Relaxed surfaces of Ti7C6 (R-3)

Miller indices refer to the conventional cell with roughly a = 8.1 Å, c = 7.5 Å. A slab's termination, or an adsorbate's site, needn't be the most stable one. Unless it was free, the lattice is the bulk crystal's, which may come from another functional.

A (12-32) slab (30 C and 35 Ti atoms), relaxed in r2SCAN:
65
Lattice="6.8611 0 0 1.3466 9.5863 0 0 0 23.5799" pbc="T T F"
C 2.092 0.707 7.445
C 6.177 2.054 7.399
C 0.691 4.791 7.431
C 4.808 6.141 7.421
Ti 6.832 6.875 7.446
C 6.166 8.893 7.443
Ti 4.186 1.242 7.523
Ti 1.248 2.669 7.511
Ti 2.673 5.61 7.548
C 2.03 7.511 7.454
Ti 5.6 4.172 7.566
Ti 4.128 8.197 7.562
Ti 1.355 9.541 7.574
Ti 2.075 0.708 9.531
C 4.123 1.35 9.61
Ti 6.192 2.032 9.643
C 1.389 2.732 9.595
C 5.513 4.13 9.608
Ti 0.755 4.704 9.625
C 2.74 5.474 9.596
Ti 4.717 6.11 9.614
C 4.122 8.202 9.629
C 1.364 9.55 9.625
Ti 3.432 3.379 9.71
Ti 2.14 7.58 9.678
Ti 6.121 8.969 9.671
Ti 5.508 4.131 11.686
Ti 4.231 1.408 11.811
C 6.198 2.044 11.795
Ti 1.33 2.813 11.797
C 3.444 3.385 11.778
C 0.689 4.771 11.798
Ti 2.757 5.464 11.79
C 4.826 6.157 11.782
C 2.07 7.543 11.802
Ti 4.185 8.115 11.783
C 6.178 8.885 11.785
Ti 8.144 9.52 11.769
Ti 6.868 6.797 11.894
Ti 6.255 1.959 13.909
Ti 3.375 3.349 13.902
Ti 2.082 7.549 13.87
Ti 6.184 8.897 13.937
Ti 2.093 0.634 14.049
C 4.151 1.378 13.955
C 1.393 2.726 13.951
Ti 0.797 4.818 13.966
C 2.775 5.455 13.984
Ti 4.76 6.224 13.955
C 6.863 6.798 13.972
C 4.126 8.197 13.985
C 1.391 9.579 13.97
Ti 4.159 1.388 16.006
Ti 1.386 2.731 16.018
Ti 2.842 5.319 16.032
Ti 6.776 6.757 16.014
Ti 6.843 0.1 16.057
C 2.076 0.635 16.135
C 6.209 2.036 16.137
C 3.485 3.417 16.125
Ti 5.543 4.054 16.134
C 4.824 6.137 16.149
Ti 4.266 8.26 16.069
C 0.706 4.787 16.159
C 6.199 8.875 16.181

A (02-21) slab (24 C and 28 Ti atoms), relaxed in r2SCAN:
52
Lattice="6.8611 0 0 -2.0839 6.537 0 0 0 26.8607" pbc="T T F"
Ti 3.596 4.905 7.433
C -1.44 5.506 7.586
C 4.8 0.073 7.924
Ti 0.534 6.12 7.896
Ti -0.013 0.81 8.283
C 2.041 1.38 8.439
Ti 4.146 1.938 8.776
C -0.677 2.627 8.893
Ti 1.35 3.198 9.228
C 3.441 3.968 9.245
Ti -1.31 4.481 9.492
C 0.652 5.244 9.744
Ti 2.624 5.838 10.002
Ti 2.145 0.681 10.574
C 4.124 1.283 10.72
Ti 6.115 2.011 11.013
C 1.37 2.563 11.159
Ti 3.437 3.305 11.306
C 5.46 3.875 11.605
Ti 0.674 4.519 11.842
C 2.743 5.174 12.05
Ti 4.779 5.745 12.373
C -0.014 6.473 12.535
Ti 4.185 0.492 12.716
C 6.185 1.213 12.966
Ti 1.287 1.825 13.167
Ti 5.574 3.189 13.693
C 0.676 3.801 13.895
Ti 2.676 4.522 14.145
C 4.791 5.078 14.325
Ti -0.002 5.806 14.488
C 2.034 6.377 14.811
Ti 6.187 0.496 15.019
C 1.401 1.139 15.256
Ti 3.425 1.71 15.555
C 5.491 2.451 15.701
Ti 0.746 3.003 15.848
C 2.737 3.731 16.141
Ti 4.716 4.333 16.287
Ti 2.153 5.713 16.859
C 4.125 6.307 17.117
Ti 1.31 0.533 17.369
C 3.42 1.046 17.616
Ti 5.511 1.816 17.633
C 0.677 2.387 17.968
Ti 2.716 3.076 18.085
C 4.82 3.634 18.422
Ti 0.013 4.204 18.577
C 2.062 4.941 18.936
Ti 4.244 5.431 18.965
C -0.644 6.045 19.275
Ti 3.266 0.109 19.427
